Relaxed crystal structures

Rb2PtTe2 (Immm), relaxed in HSEsol:
{"group": "Immm", "cell": {"a": 3.983, "b": 8.035, "c": 10.644}, "sites": [["Rb", "4i", 0, 0, 0.2988], ["Pt", "2b", 0, 0.5, 0.5], ["Te", "4g", 0, 0.2135, 0]]}

RbInTe2 (I4/mcm), relaxed in HSEsol:
{"group": "I4/mcm", "cell": {"a": 8.792, "c": 7.346}, "sites": [["Rb", "4a", 0, 0, 0.25], ["In", "4b", 0, 0.5, 0.25], ["Te", "8h", 0.1702, 0.6702, 0]]}

RbAuTe (P63/mmc), relaxed in HSEsol:
{"group": "P6_3/mmc", "cell": {"a": 4.671, "c": 10.392}, "sites": [["Rb", "2a", 0, 0, 0], ["Au", "2c", "1/3", "2/3", 0.25], ["Te", "2d", "1/3", "2/3", 0.75]]}

RbTaTe3 (P63/mmc), relaxed in HSEsol:
{"group": "P6_3/mmc", "cell": {"a": 8.078, "c": 6.23}, "sites": [["Rb", "2d", "1/3", "2/3", 0.75], ["Ta", "2a", 0, 0, 0], ["Te", "6h", 0.1631, 0.3262, 0.25]]}

RbAgCdTe2 (I-4m2), relaxed in HSEsol:
{"group": "I-4m2", "cell": {"a": 4.523, "c": 15.377}, "sites": [["Rb", "2a", 0, 0, 0], ["Ag", "2c", 0, 0.5, 0.25], ["Cd", "2d", 0, 0.5, 0.75], ["Te", "4e", 0, 0, 0.3649]]}

RbAgCdTe2 (I-4m2), relaxed in PBEsol:
{"group": "I-4m2", "cell": {"a": 4.497, "c": 15.311}, "sites": [["Rb", "2a", 0, 0, 0], ["Ag", "2c", 0, 0.5, 0.25], ["Cd", "2d", 0, 0.5, 0.75], ["Te", "4e", 0, 0, 0.3667]]}

RbNaCdTe2 (I-4m2), relaxed in HSEsol:
{"group": "I-4m2", "cell": {"a": 4.711, "c": 15.28}, "sites": [["Rb", "2a", 0, 0, 0], ["Na", "2c", 0, 0.5, 0.25], ["Cd", "2d", 0, 0.5, 0.75], ["Te", "4e", 0, 0, 0.3637]]}

RbNaPbTe2 (I-4m2), relaxed in HSEsol:
{"group": "I-4m2", "cell": {"a": 4.959, "c": 15.783}, "sites": [["Rb", "2a", 0, 0, 0], ["Na", "2c", 0, 0.5, 0.25], ["Pb", "2d", 0, 0.5, 0.75], ["Te", "4e", 0, 0, 0.3709]]}

RbCaAgTe2 (I-4m2), relaxed in HSEsol:
{"group": "I-4m2", "cell": {"a": 4.732, "c": 15.472}, "sites": [["Rb", "2a", 0, 0, 0], ["Ag", "2c", 0, 0.5, 0.25], ["Ca", "2d", 0, 0.5, 0.75], ["Te", "4e", 0, 0, 0.3644]]}

RbKHgTe2 (I-4m2), relaxed in HSEsol:
{"group": "I-4m2", "cell": {"a": 4.934, "c": 15.231}, "sites": [["Rb", "2a", 0, 0, 0], ["K", "2c", 0, 0.5, 0.25], ["Hg", "2d", 0, 0.5, 0.75], ["Te", "4e", 0, 0, 0.3725]]}

RbNaCdTe2 (Cccm), relaxed in HSEsol:
{"group": "Cccm", "cell": {"a": 15.26, "b": 6.798, "c": 6.752}, "sites": [["Rb", "4f", 0.25, 0.75, 0], ["Cd", "4a", 0, 0, 0.25], ["Na", "4b", 0, 0.5, 0.25], ["Te", "8l", 0.1137, 0.2235, 0]]}

RbNaCdTe2 (P3m1), relaxed in HSEsol:
{"group": "P3m1", "cell": {"a": 4.862, "c": 8.567}, "sites": [["Rb", "1a", 0, 0, 0], ["Te", "1b", "1/3", "2/3", 0.2871], ["Te", "1c", "2/3", "1/3", 0.7348], ["Cd", "1c", "2/3", "1/3", 0.4072], ["Na", "1b", "1/3", "2/3", 0.6448]]}
